Relaxed surfaces of HfCa2O4 (Pbca)

Miller indices refer to the conventional cell with roughly a = 5.5 Å, b = 5.8 Å, c = 11.8 Å. A slab's termination, or an adsorbate's site, needn't be the most stable one. Unless it was free, the lattice is the bulk crystal's, which may come from another functional.

A (021) slab (32 Ca, 16 Hf and 64 O atoms), relaxed in r2SCAN+rVV10:
112
Lattice="5.6196 0 0 0 24.3097 0 0 0 28.2297" pbc="T T F"
O 1.869 0.875 7.588
Ca 2.612 2.893 7.804
O 0.482 3.197 8.199
Hf 0.195 1.19 8.572
O 5.095 23.655 8.773
O 0.583 9.35 8.931
O 3.588 7.744 9.007
O 4.673 19.803 9.014
Ca 2.936 23.837 9.094
O 2.287 21.708 9.273
O 3.912 1.943 9.396
Ca 2.522 9.594 9.694
Ca 0.124 21.717 9.651
Hf 5.334 7.931 9.867
Hf 3.001 20.014 9.982
O 1.106 1.316 10.315
Ca 5.468 18.128 10.297
Ca 0.072 3.77 10.377
Ca 2.869 6.126 10.369
O 5.197 5.927 10.531
O 1.865 13.768 10.568
O 3.184 18.008 10.63
O 2.335 3.981 10.87
Ca 2.66 15.865 10.951
O 0.36 16.108 11.117
O 1.138 19.793 11.147
Hf 2.89 1.993 11.188
O 1.56 7.791 11.156
O 3.383 0.031 11.525
O 4.461 8.701 11.508
Hf 0.185 14.055 11.51
O 5.026 12.245 11.65
O 3.904 20.711 11.594
Ca 5.581 0.304 12.038
O 2.201 10.397 12.028
O 0.561 22.474 12.024
O 4.552 2.677 12.218
Ca 2.907 12.517 12.156
O 3.966 14.805 12.481
Ca 0.011 10.359 12.627
Ca 2.773 22.483 12.602
Ca 5.58 6.668 12.735
Hf 2.729 8.54 12.687
Hf 0.072 20.615 12.704
Ca 2.859 18.776 12.875
O 1.744 2.082 12.985
Ca 2.769 4.399 13.214
O 3.298 6.57 13.158
O 1.122 14.182 13.255
O 5.109 18.706 13.371
Ca 0.04 16.527 13.455
O 0.559 4.731 13.731
O 2.3 16.811 13.846
O 1.09 8.361 13.947
O 1.718 20.506 13.94
Hf 0.075 2.758 13.971
O 3.9 9.237 14.283
Hf 2.885 14.84 14.258
O 4.528 21.402 14.29
O 5.109 0.787 14.384
O 3.369 12.868 14.499
Ca 2.849 1.071 14.775
O 2.3 23.202 14.859
O 3.932 3.416 14.974
Ca 5.579 13.199 15.016
O 0.488 11.028 15.072
O 4.554 15.517 15.244
Ca 0.049 23.133 15.355
Hf 5.539 9.059 15.542
Ca 2.771 10.93 15.495
Hf 2.882 21.293 15.526
Ca 2.821 7.239 15.603
Ca 5.582 19.425 15.627
O 1.157 2.793 15.749
O 1.742 14.921 16.011
Ca 0.098 5.081 16.074
O 5.011 7.201 16.201
Ca 2.771 17.294 16.192
O 3.37 19.434 16.206
O 2.216 5.353 16.58
O 1.094 21.197 16.635
Hf 2.995 3.544 16.72
O 1.651 8.898 16.721
O 0.573 17.568 16.704
Hf 0.08 15.606 17.042
O 3.17 1.49 17.113
O 4.37 9.807 17.073
O 3.948 22.115 17.083
Ca 5.47 1.734 17.278
O 5.145 13.617 17.359
O 0.374 23.9 17.599
O 4.675 3.831 17.661
O 2.387 11.672 17.699
Ca 0.06 11.473 17.861
Ca 2.882 13.828 17.853
O 3.915 16.283 17.914
Ca 2.658 23.78 17.932
Hf 0.191 21.894 18.248
Hf 2.524 9.668 18.363
Ca 5.332 8.004 18.536
Ca 2.933 20.191 18.578
O 1.103 15.655 18.833
O 5.097 20.2 18.957
Ca 0.127 18.072 19.135
O 0.779 9.854 19.222
O 1.863 22.105 19.216
O 3.392 8.249 19.299
O 2.286 18.253 19.457
Hf 3.005 16.408 19.658
O 3.292 14.401 20.031
Ca 5.422 14.705 20.426
O 4.679 16.724 20.641
